Crystal record: Nb8CuNi3Ag12 (R-3m)

This crystal was derived from Nb2CuAl3 (R-3m; itself a constructed crystal) by replacing 75% of the Cu by Ni in an ordered pattern, then replacing Al by Ag.

We optimised the atoms and lattice with plane-wave r2SCAN in VASP, keeping the symmetry. For comparison we relaxed it with PBEsol (VASP), the machine-learned potential PET-OMat-S and BEEF-vdW (VASP).

Computing times, on virtual CPUs of a shared Intel Xeon server
Method | k-points | One run
r2SCAN (VASP) | 4×4×4 | 24 min on 16 CPUs
PBEsol (VASP) | 4×4×4 | 5.1 min on 16 CPUs
BEEF-vdW (VASP) | 4×4×4 | 9.6 min on 16 CPUs
PET-OMat-S | n/a | under 1 s on 1 CPU
One run is the wall time to compute the 24-atom cell from scratch, at fixed geometry with those k-points, plus any analysis of its bands, orbitals and charges, which differs between methods.

A machine-learned potential finds that this structure, once disturbed, distorts and gains at least 165 meV per atom. r2SCAN tends to overstate a metal's moments. BEEF-vdW is a GGA with nonlocal correlation for dispersion forces, fitted with surface chemistry in mind. The density of states is a broadened average over interpolated bands, and can be 20% or more from the value at the Fermi level itself. The spins were started parallel, and another order may lie lower.

Trigonal, R-3m (No. 166, hexagonal axes), with a = 10.526 Å, c = 12.571 Å
Ag 18f (0, 0.2496, 0), 18h (0.1673, 0.0837, 0.3356)
Ni 9d (0, 1/2, 1/2)
Cu 3b (0, 0, 1/2)
Nb 18h (0.5042, 0.0083, 0.1254), 6c (0, 0, 0.1287)

Property | r2SCAN | PBEsol | PET-OMat-S | BEEF-vdW
Formation energy (eV/atom) | 0.449 | 0.429 | 0.436 | n/a
Spin moment per atom (μB) | 0.61 | 0.26 | n/a | 0.36
Volume per atom (Å³) | 16.75 | 16.16 | 16.97 | n/a
Bulk modulus (GPa) | n/a | n/a | 122 | n/a
Density of states within 0.4 eV of E_F (states/eV per atom) | 0.81 | 1.28 | n/a | 1.23

It has no band gap in r2SCAN.

At 0 K, PET-OMat-S finds it unstable, with imaginary vibration at the zone centre (down to 60i cm⁻¹). In r2SCAN it is unstable against its elements.